Relaxed crystal structures

NaTi2S4 (R-3m), relaxed in r2SCAN:
{"group": "R-3m", "cell": {"a": 3.498, "c": 37.836}, "sites": [["Na", "3a", 0, 0, 0], ["Ti", "6c", 0, 0, 0.4232], ["S", "6c", 0, 0, 0.2824], ["S", "6c", 0, 0, 0.125]]}

Na2Cu4Hg2S5 (Fmm2), relaxed in r2SCAN:
{"group": "Fmm2", "cell": {"a": 5.993, "b": 32.583, "c": 5.378}, "sites": [["S", "4a", 0, 0, 0.5], ["Hg", "8c", 0, 0.052, 0.1927], ["S", "8c", 0, 0.1068, -0.1025], ["Cu", "16e", 0.2806, 0.1431, 0.0507], ["S", "8c", 0, 0.1963, 0.4764], ["Na", "8c", 0, 0.2164, -0.0263]]}

NaCuS (P4/nmm), no spin, relaxed in r2SCAN:
{"group": "P4/nmm", "origin": 2, "cell": {"a": 3.88, "c": 6.601}, "sites": [["Cu", "2a", 0.75, 0.25, 0], ["S", "2c", 0.25, 0.25, 0.22], ["Na", "2c", 0.25, 0.25, 0.6549]]}

Na10Hg2S7 (C2), relaxed in r2SCAN:
{"group": "C2", "cell": {"a": 8.048, "b": 4.557, "c": 25.493, "beta": 95.71}, "sites": [["S", "2a", 0, 0, 0], ["Hg", "4c", 0.119, 0.673, 0.0642], ["S", "4c", 0.227, 0.3756, 0.1342], ["Na", "4c", 0.9077, 0.3754, 0.1626], ["Na", "4c", 0.252, 0.4111, 0.2431], ["S", "4c", 0.9304, 0.4107, 0.2774], ["Na", "4c", 0.6096, 0.4108, 0.3148], ["Na", "4c", 0.9643, 0.4108, 0.3887], ["S", "4c", 0.6435, 0.411, 0.4259], ["Na", "4c", 0.3227, 0.4111, 0.463]]}

Na4Cu2Hg2S5 (Fmm2), relaxed in r2SCAN:
{"group": "Fmm2", "cell": {"a": 5.514, "b": 34.963, "c": 5.704}, "sites": [["S", "4a", 0, 0, 0.5], ["Hg", "8c", 0, 0.0508, 0.2296], ["S", "8c", 0, 0.1083, 0.0241], ["Na", "8c", 0, 0.125, 0.545], ["Na", "8c", 0, 0.1873, 0.0701], ["S", "8c", 0, 0.2095, 0.569], ["Cu", "8b", 0.25, 0.25, 0.32]]}

Na4Cu2Hg5S8 (C2/m), relaxed in r2SCAN:
{"group": "C2/m", "cell": {"a": 5.736, "b": 5.547, "c": 27.746, "beta": 94.7}, "sites": [["Hg", "2a", 0, 0, 0], ["S", "4i", 0.3035, 0, 0.0627], ["Hg", "4i", 0.0318, 0, 0.1224], ["S", "4i", 0.7408, 0, 0.1782], ["Hg", "4i", 0.0014, 0, 0.2478], ["S", "4i", 0.2222, 0, 0.3218], ["Na", "4i", 0.7111, 0, 0.3422], ["Na", "4i", 0.2176, 0, 0.4213], ["S", "4i", 0.7298, 0, 0.4492], ["Cu", "4h", 0, 0.2501, 0.5]]}
